Relaxed structures from a DFT study of Al(C2H5)I adsorbed on Al-terminated Al3Ti(110)

They can include metastable forms and reference structures, such as a clean host or a free molecule. Learned potentials proposed many of the starting structures, and made any amorphous part.

A slab (Al67C2H5ITi18), relaxed in rev-vdW-DF2 with the first 48 atoms held:
93
Lattice="10.842 0 0 -2.7105 12.9145 0 0 0 25" pbc="T T F"
Al 1.355 2.152 6
Al 4.066 2.152 6
Al 6.776 2.152 6
Al 9.487 2.152 6
Al -1.355 6.457 6
Al 1.355 6.457 6
Al 4.066 6.457 6
Al 6.776 6.457 6
Al -1.355 10.762 6
Al 1.355 10.762 6
Al 4.066 10.762 6
Al 6.776 10.762 6
Al 0 0 7.355
Ti 2.711 0 7.355
Al 5.421 0 7.355
Ti 8.132 0 7.355
Ti 0 4.305 7.355
Al 2.71 4.305 7.355
Ti 5.421 4.305 7.355
Al 8.132 4.305 7.355
Al 0 8.61 7.355
Ti 2.711 8.61 7.355
Al 5.421 8.61 7.355
Ti 8.131 8.61 7.355
Al 1.355 2.152 8.71
Al 4.066 2.152 8.71
Al 6.776 2.152 8.71
Al 9.487 2.152 8.71
Al -1.355 6.457 8.71
Al 1.355 6.457 8.71
Al 4.066 6.457 8.71
Al 6.776 6.457 8.71
Al -1.355 10.762 8.71
Al 1.355 10.762 8.71
Al 4.066 10.762 8.71
Al 6.776 10.762 8.71
Ti 0 0 10.066
Al 2.711 0 10.066
Ti 5.421 0 10.066
Al 8.132 0 10.066
Al 0 4.305 10.066
Ti 2.71 4.305 10.066
Al 5.421 4.305 10.066
Ti 8.132 4.305 10.066
Ti 0 8.61 10.066
Al 2.711 8.61 10.066
Ti 5.421 8.61 10.066
Al 8.131 8.61 10.066
Al 1.354 2.151 11.41
Al 4.063 2.158 11.401
Al 6.771 2.154 11.411
Al 9.487 2.154 11.378
Al 1.352 6.457 11.407
Al 4.066 6.463 11.377
Al 6.772 6.455 11.419
Al 9.48 6.456 11.412
Al -1.353 10.758 11.409
Al 1.354 10.763 11.406
Al 4.067 10.763 11.41
Al 6.777 10.762 11.409
Ti 8.142 0.006 12.773
Ti -0.005 4.303 12.781
Ti 5.403 4.298 12.793
Ti 2.703 8.617 12.781
Ti 8.127 8.601 12.793
Ti 0 12.911 12.778
Al 2.686 4.311 12.926
Al 8.131 4.272 12.923
Al 5.433 0.018 12.982
Al -0.008 8.61 12.969
Al 5.419 8.61 12.976
Al -2.703 12.896 12.962
Al 4.017 2.11 14.028
Al 9.52 2.144 14.022
Al 4.012 6.505 13.994
Al 6.818 2.131 14.148
Al 1.349 2.156 14.066
Al 6.78 6.439 14.066
Al 9.476 6.441 14.067
Al 1.33 6.454 14.06
Al -1.358 10.759 14.066
Al 1.357 10.764 14.058
Al 4.071 10.774 14.065
Al 6.767 10.765 14.065
Al 5.17 4.251 15.461
H 3.099 5.093 16.718
I 7.075 2.694 16.868
C 4.12 4.831 17.051
H 4.839 6.906 17.169
H 4.013 3.959 17.719
C 4.754 6.009 17.807
H 5.769 5.765 18.159
H 4.162 6.296 18.691

A slab (Al67C2H5ITi18), relaxed in rev-vdW-DF2 with the first 48 atoms held:
93
Lattice="10.842 0 0 -2.7105 12.9145 0 0 0 25" pbc="T T F"
Al 1.355 2.152 6
Al 4.066 2.152 6
Al 6.776 2.152 6
Al 9.487 2.152 6
Al -1.355 6.457 6
Al 1.355 6.457 6
Al 4.066 6.457 6
Al 6.776 6.457 6
Al -1.355 10.762 6
Al 1.355 10.762 6
Al 4.066 10.762 6
Al 6.776 10.762 6
Al 0 0 7.355
Ti 2.711 0 7.355
Al 5.421 0 7.355
Ti 8.132 0 7.355
Ti 0 4.305 7.355
Al 2.71 4.305 7.355
Ti 5.421 4.305 7.355
Al 8.132 4.305 7.355
Al 0 8.61 7.355
Ti 2.711 8.61 7.355
Al 5.421 8.61 7.355
Ti 8.131 8.61 7.355
Al 1.355 2.152 8.71
Al 4.066 2.152 8.71
Al 6.776 2.152 8.71
Al 9.487 2.152 8.71
Al -1.355 6.457 8.71
Al 1.355 6.457 8.71
Al 4.066 6.457 8.71
Al 6.776 6.457 8.71
Al -1.355 10.762 8.71
Al 1.355 10.762 8.71
Al 4.066 10.762 8.71
Al 6.776 10.762 8.71
Ti 0 0 10.066
Al 2.711 0 10.066
Ti 5.421 0 10.066
Al 8.132 0 10.066
Al 0 4.305 10.066
Ti 2.71 4.305 10.066
Al 5.421 4.305 10.066
Ti 8.132 4.305 10.066
Ti 0 8.61 10.066
Al 2.711 8.61 10.066
Ti 5.421 8.61 10.066
Al 8.131 8.61 10.066
Al 9.489 2.147 11.401
Al 1.356 2.154 11.41
Al 4.066 2.151 11.378
Al 6.781 2.151 11.411
Al -1.354 6.457 11.406
Al 1.353 6.461 11.409
Al 4.065 6.457 11.409
Al 6.775 6.456 11.41
Al -1.353 10.762 11.407
Al 1.362 10.764 11.412
Al 4.07 10.764 11.419
Al 6.776 10.756 11.378
Ti 2.715 0.002 12.781
Ti 8.149 0.008 12.792
Ti 0 4.309 12.778
Ti 5.411 4.299 12.773
Ti 2.715 8.619 12.793
Ti 8.139 8.602 12.782
Al 5.421 0.033 12.923
Al -2.686 12.908 12.926
Al 2.704 4.324 12.962
Al 8.119 4.288 12.982
Al 0.008 8.61 12.969
Al 5.423 8.61 12.976
Al 4.033 2.161 14.022
Al 9.536 2.197 14.027
Al 6.83 10.715 13.995
Al 1.362 2.149 14.066
Al 6.735 2.174 14.148
Al 6.771 6.446 14.065
Al 1.358 6.46 14.066
Al 4.075 6.454 14.065
Al 9.485 6.456 14.058
Al -1.33 10.766 14.06
Al 1.366 10.778 14.067
Al 4.062 10.781 14.067
Al 8.386 0.057 15.46
H 7.754 12.145 16.714
I 6.476 1.609 16.868
C 6.735 12.411 17.051
H 6.019 10.337 17.201
H 9.556 0.377 17.707
C 6.106 11.243 17.826
H 5.093 11.491 18.181
H 6.703 10.967 18.71

A slab (Al67C2H5ITi18), relaxed in rev-vdW-DF2 with the first 48 atoms held:
93
Lattice="10.842 0 0 -2.7105 12.9145 0 0 0 25" pbc="T T F"
Al 1.355 2.152 6
Al 4.066 2.152 6
Al 6.776 2.152 6
Al 9.487 2.152 6
Al -1.355 6.457 6
Al 1.355 6.457 6
Al 4.066 6.457 6
Al 6.776 6.457 6
Al -1.355 10.762 6
Al 1.355 10.762 6
Al 4.066 10.762 6
Al 6.776 10.762 6
Al 0 0 7.355
Ti 2.711 0 7.355
Al 5.421 0 7.355
Ti 8.132 0 7.355
Ti 0 4.305 7.355
Al 2.71 4.305 7.355
Ti 5.421 4.305 7.355
Al 8.132 4.305 7.355
Al 0 8.61 7.355
Ti 2.711 8.61 7.355
Al 5.421 8.61 7.355
Ti 8.131 8.61 7.355
Al 1.355 2.152 8.71
Al 4.066 2.152 8.71
Al 6.776 2.152 8.71
Al 9.487 2.152 8.71
Al -1.355 6.457 8.71
Al 1.355 6.457 8.71
Al 4.066 6.457 8.71
Al 6.776 6.457 8.71
Al -1.355 10.762 8.71
Al 1.355 10.762 8.71
Al 4.066 10.762 8.71
Al 6.776 10.762 8.71
Ti 0 0 10.066
Al 2.711 0 10.066
Ti 5.421 0 10.066
Al 8.132 0 10.066
Al 0 4.305 10.066
Ti 2.71 4.305 10.066
Al 5.421 4.305 10.066
Ti 8.132 4.305 10.066
Ti 0 8.61 10.066
Al 2.711 8.61 10.066
Ti 5.421 8.61 10.066
Al 8.131 8.61 10.066
Al 1.35 2.152 11.411
Al 4.067 2.153 11.38
Al 6.776 2.151 11.407
Al 9.483 2.157 11.398
Al -1.355 6.464 11.374
Al 1.351 6.453 11.421
Al 4.06 6.456 11.411
Al 6.773 6.458 11.408
Al -1.354 10.764 11.409
Al 1.357 10.762 11.409
Al 4.068 10.758 11.409
Al 6.775 10.764 11.406
Ti 2.723 0.004 12.769
Ti 8.133 -0.001 12.777
Ti -0.016 4.297 12.802
Ti 5.417 4.303 12.781
Ti 2.706 8.602 12.793
Ti 8.124 8.619 12.781
Al 2.712 4.271 12.931
Al 8.105 4.314 12.93
Al 0.013 0.021 12.978
Al -0.002 8.614 12.976
Al 5.413 8.612 12.969
Al 2.719 12.896 12.959
Al 4.099 2.142 14.021
Al 9.443 2.121 14.024
Al 9.431 6.509 13.99
Al 1.399 2.122 14.148
Al 6.771 2.151 14.06
Al 1.361 6.448 14.068
Al 4.056 6.444 14.066
Al 6.751 6.456 14.062
Al -1.35 10.777 14.064
Al 1.348 10.768 14.064
Al 4.065 10.762 14.066
Al 6.779 10.767 14.059
Al -0.205 4.289 15.467
H 7.719 3.9 16.718
H 9.211 5.941 16.848
I 1.492 2.501 16.887
C 9.621 4.936 17.058
C 8.488 3.998 17.502
H 8.862 2.985 17.722
H -0.491 5.076 17.875
H 7.983 4.365 18.41

A slab (Al67C2H5ITi18), relaxed in rev-vdW-DF2 with the first 48 atoms held:
93
Lattice="10.842 0 0 -2.7105 12.9145 0 0 0 25" pbc="T T F"
Al 1.355 2.152 6
Al 4.066 2.152 6
Al 6.776 2.152 6
Al 9.487 2.152 6
Al -1.355 6.457 6
Al 1.355 6.457 6
Al 4.066 6.457 6
Al 6.776 6.457 6
Al -1.355 10.762 6
Al 1.355 10.762 6
Al 4.066 10.762 6
Al 6.776 10.762 6
Al 0 0 7.355
Ti 2.711 0 7.355
Al 5.421 0 7.355
Ti 8.132 0 7.355
Ti 0 4.305 7.355
Al 2.71 4.305 7.355
Ti 5.421 4.305 7.355
Al 8.132 4.305 7.355
Al 0 8.61 7.355
Ti 2.711 8.61 7.355
Al 5.421 8.61 7.355
Ti 8.131 8.61 7.355
Al 1.355 2.152 8.71
Al 4.066 2.152 8.71
Al 6.776 2.152 8.71
Al 9.487 2.152 8.71
Al -1.355 6.457 8.71
Al 1.355 6.457 8.71
Al 4.066 6.457 8.71
Al 6.776 6.457 8.71
Al -1.355 10.762 8.71
Al 1.355 10.762 8.71
Al 4.066 10.762 8.71
Al 6.776 10.762 8.71
Ti 0 0 10.066
Al 2.711 0 10.066
Ti 5.421 0 10.066
Al 8.132 0 10.066
Al 0 4.305 10.066
Ti 2.71 4.305 10.066
Al 5.421 4.305 10.066
Ti 8.132 4.305 10.066
Ti 0 8.61 10.066
Al 2.711 8.61 10.066
Ti 5.421 8.61 10.066
Al 8.131 8.61 10.066
Al 4.069 2.148 11.399
Al 1.36 2.153 11.41
Al 6.776 2.154 11.407
Al 9.486 2.151 11.38
Al 1.354 6.456 11.409
Al 4.067 6.456 11.406
Al 6.774 6.461 11.409
Al 9.485 6.458 11.409
Al -1.351 10.767 11.422
Al 1.355 10.756 11.374
Al 4.069 10.761 11.408
Al 6.782 10.764 11.411
Ti 2.726 0.008 12.801
Ti 8.136 0.002 12.781
Ti -0.012 4.301 12.769
Ti 5.42 4.306 12.778
Ti 2.718 8.6 12.781
Ti 8.136 8.617 12.793
Al -0.002 0.034 12.929
Al 2.736 12.906 12.931
Al 2.698 4.284 12.979
Al 8.124 4.323 12.959
Al 0.003 8.606 12.976
Al 5.429 8.608 12.969
Al 4.109 2.183 14.025
Al 9.453 2.163 14.022
Al 1.41 10.711 13.991
Al 1.312 2.184 14.146
Al 6.781 2.154 14.06
Al 1.35 6.443 14.064
Al -1.347 6.452 14.064
Al 4.063 6.453 14.059
Al 6.777 6.457 14.066
Al -1.362 10.771 14.068
Al 4.091 10.764 14.062
Al 6.785 10.776 14.066
Al 2.901 0.016 15.467
H 5.814 0.418 16.712
I 1.186 1.786 16.885
H 1.62 11.283 16.859
C 1.206 12.289 17.062
C 5.046 0.32 17.498
H 4.668 1.333 17.713
H 0.476 12.155 17.879
H 2.845 12.874 18.406

A slab (Al67C2H5ITi18), relaxed in rev-vdW-DF2 with the first 48 atoms held:
93
Lattice="10.842 0 0 -2.7105 12.9145 0 0 0 25" pbc="T T F"
Al 1.355 2.152 6
Al 4.066 2.152 6
Al 6.776 2.152 6
Al 9.487 2.152 6
Al -1.355 6.457 6
Al 1.355 6.457 6
Al 4.066 6.457 6
Al 6.776 6.457 6
Al -1.355 10.762 6
Al 1.355 10.762 6
Al 4.066 10.762 6
Al 6.776 10.762 6
Al 0 0 7.355
Ti 2.711 0 7.355
Al 5.421 0 7.355
Ti 8.132 0 7.355
Ti 0 4.305 7.355
Al 2.71 4.305 7.355
Ti 5.421 4.305 7.355
Al 8.132 4.305 7.355
Al 0 8.61 7.355
Ti 2.711 8.61 7.355
Al 5.421 8.61 7.355
Ti 8.131 8.61 7.355
Al 1.355 2.152 8.71
Al 4.066 2.152 8.71
Al 6.776 2.152 8.71
Al 9.487 2.152 8.71
Al -1.355 6.457 8.71
Al 1.355 6.457 8.71
Al 4.066 6.457 8.71
Al 6.776 6.457 8.71
Al -1.355 10.762 8.71
Al 1.355 10.762 8.71
Al 4.066 10.762 8.71
Al 6.776 10.762 8.71
Ti 0 0 10.066
Al 2.711 0 10.066
Ti 5.421 0 10.066
Al 8.132 0 10.066
Al 0 4.305 10.066
Ti 2.71 4.305 10.066
Al 5.421 4.305 10.066
Ti 8.132 4.305 10.066
Ti 0 8.61 10.066
Al 2.711 8.61 10.066
Ti 5.421 8.61 10.066
Al 8.131 8.61 10.066
Al 6.773 2.15 11.406
Al 1.354 2.153 11.409
Al 4.065 2.154 11.408
Al 9.487 2.152 11.409
Al -1.356 6.458 11.381
Al 1.36 6.456 11.413
Al 4.069 6.463 11.396
Al 6.777 6.456 11.405
Al -1.349 10.761 11.409
Al 1.359 10.757 11.418
Al 4.066 10.768 11.377
Al 6.779 10.763 11.409
Ti 8.139 0.006 12.779
Ti -0.012 4.308 12.768
Ti 5.418 4.304 12.779
Ti 2.727 8.603 12.803
Ti 8.136 8.607 12.781
Ti 0.007 12.911 12.794
Al -0.002 8.573 12.931
Al 5.447 8.622 12.93
Al 0.01 0.007 12.973
Al 5.423 0 12.97
Al 2.697 4.325 12.979
Al 8.122 4.287 12.958
Al 4.106 6.428 14.022
Al 9.454 6.445 14.022
Al 4.124 10.815 13.992
Al 1.354 2.166 14.065
Al 4.065 2.154 14.062
Al 6.774 2.153 14.062
Al 9.493 2.159 14.064
Al 6.781 6.458 14.057
Al -1.346 10.75 14.065
Al 1.35 10.75 14.065
Al 6.803 10.763 14.064
Al 1.31 6.423 14.15
Al 2.919 8.594 15.469
H 5.812 8.127 16.753
H 4.387 10.216 16.843
I 1.208 6.822 16.888
C 3.941 9.228 17.061
C 5.037 8.258 17.528
H 4.628 7.261 17.754
H 3.207 9.402 17.869
H 5.545 8.618 18.437
